Relaxed structures from a DFT study of the Σ57 (227)[1-10] symmetric tilt grain boundary in fcc Cu

They can include metastable forms and reference structures, such as a clean host or a free molecule. Learned potentials proposed many of the starting structures, and made any amorphous part.

One form of the boundary (Cu134), relaxed in r2SCAN:
134
Lattice="2.5284 0 0 0 19.0888 0 0 0 32.1066" pbc="T T T"
Cu 0.632 14.789 0.364
Cu 1.896 10.582 0.519
Cu 0.632 6.33 0.592
Cu 1.896 2.12 0.775
Cu 0.632 17.099 1.239
Cu 1.896 12.948 1.526
Cu 0.632 8.706 1.59
Cu 1.896 4.469 1.696
Cu 0.632 0.308 2.057
Cu 1.896 15.308 2.527
Cu 0.632 11.082 2.641
Cu 1.896 6.838 2.697
Cu 0.632 2.629 2.886
Cu 1.896 17.614 3.417
Cu 1.896 9.187 3.703
Cu 0.632 13.476 3.655
Cu 0.632 4.965 3.792
Cu 1.896 0.83 4.185
Cu 1.896 11.612 4.749
Cu 0.632 15.869 4.734
Cu 0.632 7.295 4.823
Cu 1.896 3.101 4.982
Cu 0.632 18.246 5.612
Cu 0.632 9.725 5.775
Cu 1.896 13.985 5.771
Cu 1.896 5.362 5.896
Cu 1.896 1.185 6.649
Cu 1.896 7.871 6.887
Cu 0.632 12.081 6.881
Cu 1.896 16.458 6.955
Cu 0.632 3.322 7.096
Cu 0.632 6.002 7.853
Cu 1.896 10.157 7.881
Cu 0.632 14.385 7.877
Cu 0.632 18.671 8.104
Cu 1.896 4.19 8.965
Cu 0.632 8.231 9.065
Cu 1.896 12.395 9.075
Cu 1.896 1.675 9.226
Cu 0.632 16.476 9.2
Cu 0.632 5.942 10.216
Cu 1.896 10.081 10.27
Cu 0.632 14.232 10.303
Cu 1.896 18.43 10.307
Cu 0.632 3.461 10.901
Cu 1.896 7.773 11.239
Cu 0.632 11.944 11.282
Cu 1.896 16.121 11.368
Cu 0.632 1.156 11.554
Cu 1.896 5.308 12.21
Cu 0.632 9.586 12.378
Cu 1.896 13.786 12.427
Cu 0.632 17.966 12.516
Cu 1.896 2.964 12.992
Cu 0.632 7.175 13.326
Cu 1.896 11.441 13.424
Cu 0.632 15.644 13.517
Cu 1.896 0.677 13.78
Cu 0.632 4.801 14.29
Cu 1.896 9.026 14.463
Cu 0.632 13.283 14.541
Cu 1.896 17.471 14.688
Cu 0.632 2.483 15.131
Cu 1.896 6.651 15.446
Cu 0.632 10.898 15.534
Cu 1.896 15.137 15.645
Cu 0.632 0.19 15.958
Cu 1.896 4.3 16.417
Cu 0.632 8.506 16.573
Cu 1.896 12.759 16.645
Cu 0.632 16.969 16.828
Cu 1.896 1.99 17.292
Cu 0.632 6.14 17.58
Cu 1.896 10.382 17.643
Cu 0.632 14.62 17.75
Cu 1.896 18.781 18.111
Cu 0.632 3.781 18.58
Cu 1.896 8.007 18.694
Cu 0.632 12.251 18.751
Cu 1.896 16.459 18.939
Cu 0.632 1.475 19.471
Cu 1.896 5.613 19.709
Cu 0.632 9.902 19.756
Cu 1.896 14.124 19.846
Cu 0.632 18.258 20.239
Cu 1.896 3.219 20.787
Cu 0.632 7.477 20.802
Cu 1.896 11.794 20.876
Cu 0.632 15.988 21.036
Cu 1.896 0.843 21.665
Cu 0.632 5.103 21.824
Cu 1.896 9.364 21.828
Cu 0.632 13.727 21.949
Cu 0.632 17.903 22.703
Cu 1.896 7.008 22.934
Cu 0.632 11.217 22.941
Cu 0.632 2.631 23.008
Cu 1.896 15.766 23.149
Cu 1.896 4.704 23.931
Cu 0.632 8.932 23.935
Cu 1.896 13.087 23.906
Cu 1.896 0.417 24.157
Cu 0.632 14.899 25.019
Cu 0.632 6.694 25.128
Cu 1.896 10.857 25.118
Cu 1.896 2.613 25.253
Cu 0.632 17.413 25.279
Cu 0.632 9.007 26.323
Cu 1.896 13.147 26.269
Cu 0.632 0.659 26.361
Cu 1.896 4.857 26.356
Cu 1.896 15.628 26.954
Cu 1.896 7.144 27.335
Cu 0.632 11.316 27.292
Cu 0.632 2.967 27.421
Cu 1.896 17.932 27.607
Cu 0.632 13.78 28.263
Cu 1.896 9.503 28.431
Cu 0.632 5.302 28.48
Cu 1.896 1.123 28.569
Cu 0.632 16.125 29.046
Cu 1.896 11.913 29.379
Cu 0.632 7.648 29.477
Cu 1.896 3.444 29.57
Cu 0.632 18.412 29.834
Cu 1.896 14.288 30.343
Cu 0.632 10.063 30.516
Cu 1.896 5.806 30.594
Cu 0.632 1.617 30.741
Cu 1.896 16.606 31.185
Cu 0.632 12.438 31.499
Cu 1.896 8.19 31.587
Cu 0.632 3.952 31.698
Cu 1.896 18.899 32.012

One form of the boundary (Cu126), relaxed in r2SCAN:
126
Lattice="2.5284 0 0 0 19.0888 0 0 0 30.0751" pbc="T T T"
Cu 0 7.793 0.057
Cu 1.264 3.611 0.516
Cu 1.264 14.337 0.846
Cu 0 10.125 0.943
Cu 0 18.554 0.851
Cu 1.264 5.951 1.327
Cu 0 1.781 1.807
Cu 0 12.466 1.878
Cu 1.264 16.711 1.944
Cu 1.264 8.313 2.185
Cu 0 4.107 2.643
Cu 0 14.841 2.965
Cu 1.264 19.023 3.017
Cu 1.264 10.645 3.066
Cu 0 6.504 3.407
Cu 1.264 2.253 3.993
Cu 1.264 12.968 3.965
Cu 0 17.123 4.119
Cu 0 8.875 4.316
Cu 1.264 4.732 4.707
Cu 1.264 15.181 5.13
Cu 0 0.297 5.209
Cu 0 11.196 5.199
Cu 1.264 7.087 5.477
Cu 0 3.058 6.03
Cu 1.264 17.323 6.34
Cu 1.264 13.085 6.377
Cu 1.264 9.391 6.493
Cu 0 5.363 6.843
Cu 1.264 1.311 7.091
Cu 0 15.073 7.367
Cu 0 11.319 7.652
Cu 1.264 7.238 7.862
Cu 0 18.572 8.083
Cu 1.264 3.716 8.285
Cu 0 9.094 8.695
Cu 1.264 13.194 8.795
Cu 1.264 16.644 8.857
Cu 0 1.696 9.194
Cu 0 5.826 9.407
Cu 1.264 10.84 9.776
Cu 0 14.879 10.055
Cu 1.264 18.824 10.287
Cu 1.264 7.903 10.48
Cu 0 3.71 10.551
Cu 0 12.541 10.942
Cu 1.264 16.588 11.33
Cu 0 1.499 11.618
Cu 1.264 5.647 11.605
Cu 0 9.89 11.686
Cu 1.264 14.255 12.185
Cu 0 18.338 12.526
Cu 1.264 3.359 12.711
Cu 0 7.571 12.664
Cu 1.264 11.79 12.958
Cu 0 16.02 13.449
Cu 1.264 1.043 13.755
Cu 0 5.242 13.758
Cu 1.264 9.451 13.84
Cu 0 13.639 14.252
Cu 1.264 17.813 14.685
Cu 0 2.887 14.85
Cu 1.264 7.122 14.807
Cu 0 11.296 15.094
Cu 1.264 15.477 15.554
Cu 0 0.535 15.888
Cu 1.264 4.752 15.883
Cu 0 8.963 15.981
Cu 1.264 13.137 16.364
Cu 0 17.307 16.844
Cu 0 6.623 16.915
Cu 1.264 2.378 16.982
Cu 1.264 10.776 17.222
Cu 0 14.982 17.681
Cu 0 4.248 18.002
Cu 1.264 0.065 18.055
Cu 1.264 8.443 18.104
Cu 0 12.585 18.445
Cu 1.264 6.121 19.003
Cu 1.264 16.835 19.03
Cu 0 1.966 19.156
Cu 0 10.213 19.354
Cu 1.264 14.356 19.745
Cu 1.264 3.907 20.168
Cu 0 7.893 20.236
Cu 0 18.792 20.247
Cu 1.264 12.001 20.515
Cu 0 16.031 21.067
Cu 1.264 1.766 21.377
Cu 1.264 6.004 21.414
Cu 1.264 9.698 21.53
Cu 0 13.725 21.881
Cu 1.264 17.778 22.129
Cu 0 4.016 22.405
Cu 0 7.769 22.689
Cu 1.264 11.85 22.899
Cu 0 0.517 23.121
Cu 1.264 15.373 23.323
Cu 0 9.995 23.733
Cu 1.264 5.895 23.833
Cu 1.264 2.444 23.894
Cu 0 17.393 24.231
Cu 0 13.263 24.445
Cu 1.264 8.249 24.813
Cu 0 4.21 25.093
Cu 1.264 0.264 25.324
Cu 1.264 11.186 25.518
Cu 0 15.379 25.588
Cu 0 6.548 25.979
Cu 1.264 2.501 26.367
Cu 1.264 13.442 26.643
Cu 0 9.199 26.723
Cu 0 17.59 26.656
Cu 1.264 4.834 27.223
Cu 0 0.751 27.564
Cu 0 11.518 27.701
Cu 1.264 15.729 27.749
Cu 1.264 7.299 27.995
Cu 0 3.069 28.486
Cu 0 13.847 28.796
Cu 1.264 18.046 28.793
Cu 1.264 9.637 28.878
Cu 0 5.449 29.289
Cu 1.264 1.275 29.722
Cu 1.264 11.967 29.845
Cu 0 16.202 29.887

One form of the boundary (Cu134), relaxed in r2SCAN:
134
Lattice="2.5284 0 0 0 19.0888 0 0 0 32.1644" pbc="T T T"
Cu 0.632 14.777 0.392
Cu 1.896 10.566 0.53
Cu 0.632 6.313 0.584
Cu 1.896 2.112 0.768
Cu 0.632 17.091 1.268
Cu 1.896 12.935 1.544
Cu 0.632 8.693 1.593
Cu 1.896 4.454 1.684
Cu 0.632 0.303 2.084
Cu 1.896 15.289 2.549
Cu 1.896 6.828 2.691
Cu 0.632 11.072 2.652
Cu 0.632 2.618 2.882
Cu 1.896 17.604 3.433
Cu 1.896 9.183 3.707
Cu 0.632 13.449 3.678
Cu 0.632 4.96 3.777
Cu 1.896 0.829 4.223
Cu 0.632 15.841 4.743
Cu 0.632 7.301 4.813
Cu 1.896 11.577 4.774
Cu 1.896 3.103 4.965
Cu 0.632 18.231 5.595
Cu 0.632 9.676 5.801
Cu 1.896 13.953 5.794
Cu 1.896 5.389 5.871
Cu 1.896 1.212 6.742
Cu 1.896 7.795 6.919
Cu 0.632 12.04 6.908
Cu 0.632 3.404 7.039
Cu 1.896 16.409 6.955
Cu 0.632 5.884 7.889
Cu 1.896 10.105 7.903
Cu 0.632 14.353 7.903
Cu 0.632 18.529 8.018
Cu 1.896 3.997 9.028
Cu 0.632 1.69 9.113
Cu 0.632 8.167 9.084
Cu 1.896 12.365 9.099
Cu 0.632 16.458 9.23
Cu 0.632 5.873 10.235
Cu 1.896 10.044 10.288
Cu 0.632 14.222 10.327
Cu 1.896 18.556 10.251
Cu 0.632 3.502 11.037
Cu 1.896 7.733 11.259
Cu 0.632 11.924 11.3
Cu 1.896 16.146 11.372
Cu 0.632 1.186 11.655
Cu 1.896 5.343 12.281
Cu 0.632 9.569 12.398
Cu 1.896 13.784 12.442
Cu 0.632 17.985 12.507
Cu 1.896 2.983 13.091
Cu 0.632 7.2 13.378
Cu 1.896 11.437 13.444
Cu 0.632 15.655 13.518
Cu 1.896 0.681 13.844
Cu 0.632 4.82 14.356
Cu 1.896 9.047 14.502
Cu 0.632 13.29 14.555
Cu 1.896 17.477 14.7
Cu 0.632 2.49 15.206
Cu 1.896 6.669 15.495
Cu 0.632 10.917 15.564
Cu 1.896 15.148 15.654
Cu 0.632 0.191 16.012
Cu 1.896 4.312 16.474
Cu 0.632 8.523 16.612
Cu 1.896 12.775 16.666
Cu 0.632 16.977 16.851
Cu 1.896 1.997 17.35
Cu 0.632 6.154 17.626
Cu 1.896 10.396 17.675
Cu 0.632 14.635 17.766
Cu 1.896 18.786 18.166
Cu 0.632 3.799 18.631
Cu 1.896 8.017 18.734
Cu 0.632 12.261 18.773
Cu 1.896 16.471 18.964
Cu 0.632 1.485 19.516
Cu 1.896 5.64 19.76
Cu 0.632 9.906 19.789
Cu 1.896 14.129 19.859
Cu 0.632 18.26 20.305
Cu 1.896 3.248 20.825
Cu 0.632 7.512 20.856
Cu 1.896 11.788 20.895
Cu 0.632 15.986 21.047
Cu 1.896 0.858 21.678
Cu 0.632 5.136 21.877
Cu 1.896 9.413 21.883
Cu 0.632 13.7 21.953
Cu 0.632 17.877 22.824
Cu 0.632 2.68 23.037
Cu 1.896 7.049 22.99
Cu 0.632 11.294 23.001
Cu 1.896 15.684 23.121
Cu 1.896 4.736 23.985
Cu 0.632 8.984 23.985
Cu 1.896 13.205 23.971
Cu 1.896 0.56 24.1
Cu 0.632 15.092 25.11
Cu 0.632 6.724 25.181
Cu 1.896 10.922 25.166
Cu 1.896 17.398 25.195
Cu 1.896 2.631 25.312
Cu 0.632 0.533 26.333
Cu 1.896 13.215 26.317
Cu 1.896 4.867 26.41
Cu 0.632 9.044 26.37
Cu 1.896 15.587 27.119
Cu 0.632 11.355 27.341
Cu 1.896 7.164 27.382
Cu 0.632 2.943 27.454
Cu 1.896 17.903 27.737
Cu 0.632 13.746 28.363
Cu 0.632 5.305 28.524
Cu 1.896 9.52 28.481
Cu 1.896 1.104 28.59
Cu 0.632 16.106 29.174
Cu 0.632 7.652 29.526
Cu 1.896 11.889 29.46
Cu 1.896 3.434 29.6
Cu 0.632 18.408 29.926
Cu 1.896 14.269 30.439
Cu 1.896 5.798 30.637
Cu 0.632 10.042 30.584
Cu 0.632 1.611 30.782
Cu 1.896 16.598 31.288
Cu 1.896 8.172 31.646
Cu 0.632 12.42 31.578
Cu 0.632 3.941 31.736
Cu 1.896 18.897 32.094

The cleaved cell (Cu134), relaxed in r2SCAN:
134
Lattice="2.5284 0 0 0 19.0888 0 0 0 45.1066" pbc="T T F"
Cu 0.632 10.49 6.554
Cu 1.897 14.71 6.72
Cu 0.632 18.934 6.932
Cu 1.897 4.031 7.228
Cu 0.632 8.178 7.436
Cu 1.897 12.367 7.538
Cu 0.632 16.584 7.715
Cu 1.897 1.689 7.988
Cu 0.632 5.861 8.29
Cu 1.897 10.004 8.583
Cu 0.632 14.195 8.736
Cu 1.897 18.404 8.948
Cu 0.632 3.489 9.25
Cu 1.897 7.646 9.519
Cu 0.632 11.865 9.71
Cu 1.897 16.075 9.876
Cu 0.632 1.173 10.154
Cu 1.897 5.33 10.465
Cu 0.632 9.507 10.698
Cu 1.897 13.727 10.849
Cu 0.632 17.929 11.062
Cu 1.897 3.009 11.383
Cu 0.632 7.167 11.664
Cu 1.897 11.369 11.837
Cu 0.632 15.59 12.001
Cu 1.897 0.686 12.29
Cu 0.632 4.838 12.623
Cu 1.897 9.015 12.832
Cu 0.632 13.237 12.966
Cu 1.897 17.447 13.181
Cu 0.632 2.519 13.532
Cu 1.897 6.67 13.816
Cu 0.632 10.878 13.959
Cu 1.897 15.103 14.112
Cu 0.632 0.201 14.424
Cu 1.897 4.335 14.789
Cu 0.632 8.517 14.968
Cu 1.897 12.745 15.079
Cu 0.632 16.962 15.29
Cu 1.897 2.02 15.692
Cu 0.632 6.166 15.966
Cu 1.897 10.387 16.071
Cu 0.632 14.616 16.205
Cu 1.897 18.8 16.549
Cu 0.632 3.816 16.967
Cu 1.897 8.026 17.105
Cu 0.632 12.263 17.192
Cu 1.897 16.477 17.39
Cu 0.632 1.511 17.877
Cu 1.897 5.639 18.113
Cu 0.632 9.922 18.186
Cu 1.897 14.148 18.298
Cu 0.632 18.297 18.67
Cu 1.897 3.26 19.184
Cu 0.632 7.497 19.216
Cu 1.897 11.823 19.316
Cu 0.632 16.027 19.482
Cu 1.897 0.896 20.08
Cu 0.632 5.131 20.243
Cu 1.897 9.379 20.25
Cu 0.632 13.77 20.394
Cu 0.632 17.962 21.124
Cu 0.632 2.675 21.429
Cu 1.897 7.032 21.356
Cu 0.632 11.227 21.366
Cu 1.897 15.836 21.599
Cu 1.897 13.09 22.327
Cu 1.897 4.738 22.361
Cu 0.632 8.948 22.356
Cu 1.897 0.466 22.579
Cu 0.632 14.906 23.432
Cu 1.897 10.868 23.54
Cu 0.632 6.717 23.558
Cu 1.897 2.649 23.687
Cu 0.632 17.438 23.69
Cu 0.632 9.018 24.744
Cu 1.897 13.159 24.682
Cu 0.632 0.687 24.785
Cu 1.897 4.885 24.798
Cu 1.897 15.651 25.359
Cu 0.632 11.325 25.703
Cu 1.897 7.163 25.773
Cu 0.632 2.995 25.86
Cu 1.897 17.956 26.028
Cu 0.632 13.791 26.663
Cu 1.897 9.508 26.848
Cu 0.632 5.323 26.93
Cu 1.897 1.145 26.999
Cu 0.632 16.135 27.446
Cu 1.897 11.909 27.782
Cu 0.632 7.659 27.924
Cu 1.897 3.463 28.021
Cu 0.632 18.423 28.252
Cu 1.897 14.279 28.736
Cu 0.632 10.051 28.934
Cu 1.897 5.819 29.054
Cu 0.632 1.63 29.179
Cu 1.897 16.6 29.579
Cu 0.632 12.413 29.89
Cu 1.897 8.19 30.043
Cu 0.632 3.966 30.161
Cu 1.897 18.897 30.425
Cu 0.632 14.758 30.842
Cu 1.897 10.555 31.047
Cu 0.632 6.337 31.17
Cu 1.897 2.125 31.322
Cu 0.632 17.075 31.729
Cu 1.897 12.899 32.021
Cu 0.632 8.693 32.176
Cu 1.897 4.479 32.282
Cu 0.632 0.293 32.566
Cu 1.897 15.237 32.97
Cu 0.632 11.033 33.174
Cu 1.897 6.835 33.296
Cu 0.632 2.634 33.436
Cu 1.897 17.577 33.897
Cu 0.632 13.375 34.163
Cu 1.897 9.163 34.325
Cu 0.632 4.974 34.406
Cu 1.897 0.817 34.67
Cu 0.632 15.73 35.077
Cu 1.897 11.478 35.294
Cu 0.632 7.286 35.436
Cu 1.897 3.108 35.534
Cu 0.632 18.274 36.102
Cu 1.897 13.925 36.319
Cu 1.897 5.352 36.546
Cu 0.632 9.614 36.507
Cu 1.897 16.359 37.044
Cu 1.897 1.217 37.082
Cu 0.632 12.016 37.287
Cu 0.632 3.399 37.638
Cu 1.897 7.703 37.551
Cu 0.632 5.799 38.552

The cleaved cell (Cu134), relaxed in r2SCAN:
134
Lattice="2.5284 0 0 0 19.0888 0 0 0 45.1066" pbc="T T F"
Cu 0.632 18.935 6.269
Cu 1.897 4.054 6.581
Cu 1.897 12.349 7.011
Cu 0.632 16.598 7.118
Cu 1.897 1.699 7.313
Cu 0.632 5.86 7.682
Cu 1.897 10.016 7.908
Cu 0.632 14.246 7.967
Cu 1.897 18.424 8.285
Cu 0.632 3.484 8.592
Cu 1.897 7.684 8.787
Cu 0.632 11.856 9.028
Cu 1.897 16.053 9.182
Cu 0.632 1.175 9.488
Cu 1.897 5.347 9.796
Cu 0.632 9.492 9.988
Cu 1.897 13.726 10.141
Cu 0.632 17.924 10.391
Cu 1.897 3.015 10.717
Cu 0.632 7.176 10.966
Cu 1.897 11.366 11.14
Cu 0.632 15.584 11.305
Cu 1.897 0.684 11.619
Cu 0.632 4.844 11.942
Cu 1.897 9.02 12.132
Cu 0.632 13.237 12.271
Cu 1.897 17.442 12.508
Cu 0.632 2.518 12.859
Cu 1.897 6.677 13.122
Cu 0.632 10.881 13.263
Cu 1.897 15.102 13.42
Cu 0.632 0.198 13.749
Cu 1.897 4.338 14.105
Cu 0.632 8.521 14.275
Cu 1.897 12.746 14.39
Cu 0.632 16.96 14.615
Cu 1.897 2.02 15.019
Cu 0.632 6.167 15.279
Cu 1.897 10.388 15.378
Cu 0.632 14.614 15.515
Cu 1.897 18.799 15.875
Cu 0.632 3.816 16.283
Cu 1.897 8.027 16.407
Cu 0.632 12.261 16.497
Cu 1.897 16.472 16.711
Cu 0.632 1.51 17.199
Cu 1.897 5.642 17.424
Cu 0.632 9.92 17.496
Cu 1.897 14.142 17.61
Cu 0.632 18.293 17.995
Cu 1.897 3.26 18.507
Cu 0.632 7.503 18.527
Cu 1.897 11.821 18.62
Cu 0.632 16.019 18.799
Cu 1.897 0.891 19.406
Cu 0.632 5.139 19.552
Cu 1.897 9.387 19.564
Cu 0.632 13.761 19.708
Cu 0.632 17.953 20.448
Cu 0.632 2.681 20.741
Cu 1.897 7.039 20.667
Cu 0.632 11.24 20.677
Cu 1.897 15.82 20.911
Cu 1.897 4.744 21.672
Cu 0.632 8.957 21.67
Cu 1.897 13.104 21.651
Cu 1.897 0.461 21.905
Cu 1.897 10.879 22.85
Cu 0.632 14.919 22.759
Cu 0.632 6.725 22.868
Cu 1.897 2.653 22.999
Cu 0.632 17.448 23.025
Cu 1.897 13.168 24.008
Cu 0.632 0.697 24.108
Cu 1.897 4.89 24.104
Cu 0.632 9.024 24.057
Cu 1.897 15.663 24.687
Cu 0.632 11.329 25.016
Cu 1.897 7.167 25.088
Cu 0.632 3 25.177
Cu 1.897 17.968 25.358
Cu 0.632 13.803 25.988
Cu 0.632 5.325 26.237
Cu 1.897 9.513 26.16
Cu 1.897 1.155 26.329
Cu 0.632 16.148 26.778
Cu 1.897 11.917 27.094
Cu 0.632 7.661 27.235
Cu 1.897 3.469 27.338
Cu 0.632 18.435 27.582
Cu 1.897 14.291 28.058
Cu 0.632 10.057 28.245
Cu 1.897 5.819 28.363
Cu 0.632 1.64 28.513
Cu 1.897 16.613 28.915
Cu 0.632 12.421 29.204
Cu 1.897 8.191 29.351
Cu 0.632 3.969 29.484
Cu 1.897 18.909 29.761
Cu 0.632 14.771 30.164
Cu 1.897 10.559 30.354
Cu 0.632 6.334 30.477
Cu 1.897 2.133 30.661
Cu 0.632 17.092 31.069
Cu 1.897 12.908 31.327
Cu 0.632 8.692 31.474
Cu 1.897 4.479 31.608
Cu 0.632 0.307 31.911
Cu 1.897 15.256 32.294
Cu 0.632 11.042 32.483
Cu 1.897 6.827 32.599
Cu 0.632 2.635 32.786
Cu 1.897 17.592 33.241
Cu 0.632 13.392 33.446
Cu 1.897 9.167 33.607
Cu 0.632 4.97 33.743
Cu 1.897 0.815 34.032
Cu 0.632 15.771 34.416
Cu 1.897 11.522 34.617
Cu 0.632 7.279 34.731
Cu 1.897 3.114 34.891
Cu 1.897 13.854 35.547
Cu 0.632 18.234 35.457
Cu 0.632 9.645 35.725
Cu 1.897 5.371 35.904
Cu 1.897 1.219 36.433
Cu 1.897 16.315 36.489
Cu 1.897 7.726 36.832
Cu 0.632 12.013 36.784
Cu 0.632 3.433 36.991
Cu 0.632 14.439 37.522
Cu 1.897 10.111 37.824
Cu 0.632 5.862 37.956
Cu 0.632 8.226 38.838
